Relaxed surfaces of MoSb2S (P-1)

Miller indices refer to the conventional cell with roughly a = 6.6 Å, b = 6.5 Å, c = 9.3 Å, alpha = 80.0°, beta = 94.2°, gamma = 90.0°. A slab's termination, or an adsorbate's site, needn't be the most stable one. Unless it was free, the lattice is the bulk crystal's, which may come from another functional.

A (101) slab (8 Mo, 8 S and 16 Sb atoms), relaxed in r2SCAN:
32
Lattice="6.4601 0 0 -1.5877 11.728 0 0 0 22.5635" pbc="T T F"
Sb 2.431 4.68 7.137
Sb 5.683 4.682 7.134
S -0.784 8.538 7.293
S 2.447 8.539 7.292
Sb 2.272 0.63 7.872
Sb 5.817 0.628 7.878
Mo 0.834 6.918 7.909
Mo 4.06 6.92 7.903
Sb 2.591 2.988 9.469
Sb 5.507 2.991 9.467
Mo -0.782 8.208 9.679
Mo 2.444 8.203 9.676
Sb 0.836 10.519 10.078
Sb 4.062 10.514 10.082
S 0.83 6.549 10.215
S 4.062 6.55 10.214
S 0.808 1.089 12.349
S 4.04 1.09 12.348
Sb 2.447 8.848 12.486
Sb -0.78 8.853 12.481
Mo 0.838 11.164 12.887
Mo 4.064 11.158 12.884
Sb 5.823 4.648 13.097
Sb 2.279 4.651 13.095
Mo 0.81 0.719 14.66
Mo 4.037 0.721 14.655
Sb -0.947 7.011 14.686
Sb 2.598 7.008 14.692
S 0.836 10.827 15.272
S 4.066 10.829 15.27
Sb 2.44 2.959 15.426
Sb 5.647 2.957 15.43

A (101) slab with H added as an adsorbate (1 H, 8 Mo, 8 S and 16 Sb atoms), relaxed in r2SCAN with the first 16 atoms held:
33
Lattice="6.4601 0 0 -1.5877 11.728 0 0 0 22.5635" pbc="T T F"
Sb 2.431 4.68 5.887
Sb 5.683 4.682 5.884
S -0.784 8.538 6.043
S 2.447 8.539 6.042
Sb 2.272 0.63 6.622
Sb 5.817 0.628 6.628
Mo 0.834 6.918 6.659
Mo 4.06 6.92 6.653
Sb 2.591 2.988 8.219
Sb 5.507 2.991 8.217
Mo -0.782 8.208 8.429
Mo 2.444 8.203 8.426
Sb 0.836 10.519 8.828
Sb 4.062 10.514 8.832
S 0.83 6.549 8.965
S 4.062 6.55 8.964
S 0.808 1.096 11.116
S 4.04 1.092 11.073
Sb -0.783 8.848 11.234
Sb 2.449 8.84 11.233
Mo 0.845 11.17 11.636
Mo 4.057 11.166 11.634
Sb 2.291 4.578 11.825
Sb 5.811 4.572 11.827
Mo 0.81 0.692 13.423
Sb -0.94 6.946 13.386
Sb 2.596 6.947 13.394
Mo 4.038 0.66 13.451
S 0.82 10.78 14.005
S 4.083 10.782 14.006
Sb 2.464 2.95 14.193
Sb 5.617 2.948 14.198
H 4.037 0.901 15.166

A (101) slab with OH added as an adsorbate (1 H, 8 Mo, 1 O, 8 S and 16 Sb atoms), relaxed in r2SCAN with the first 16 atoms held:
34
Lattice="6.4601 0 0 -1.5877 11.728 0 0 0 22.5635" pbc="T T F"
Sb 2.431 4.68 5.887
Sb 5.683 4.682 5.884
S -0.784 8.538 6.043
S 2.447 8.539 6.042
Sb 2.272 0.63 6.622
Sb 5.817 0.628 6.628
Mo 0.834 6.918 6.659
Mo 4.06 6.92 6.653
Sb 2.591 2.988 8.219
Sb 5.507 2.991 8.217
Mo -0.782 8.208 8.429
Mo 2.444 8.203 8.426
Sb 0.836 10.519 8.828
Sb 4.062 10.514 8.832
S 0.83 6.549 8.965
S 4.062 6.55 8.964
S 0.802 1.053 11.162
S 4.033 1.066 11.19
Sb -0.787 8.819 11.224
Sb 2.443 8.81 11.225
Sb 2.284 4.531 11.747
Mo 0.841 11.126 11.666
Mo 4.048 11.122 11.664
Sb 5.812 4.527 11.754
Sb -0.927 6.883 13.347
Sb 2.608 6.878 13.349
Mo 0.803 0.635 13.47
Mo 4.031 0.568 13.535
S 0.791 10.678 14.01
S 4.098 10.676 14.008
Sb 2.452 2.928 14.138
Sb 5.621 2.926 14.148
O 4.033 1.029 15.552
H 4.029 0.256 16.125
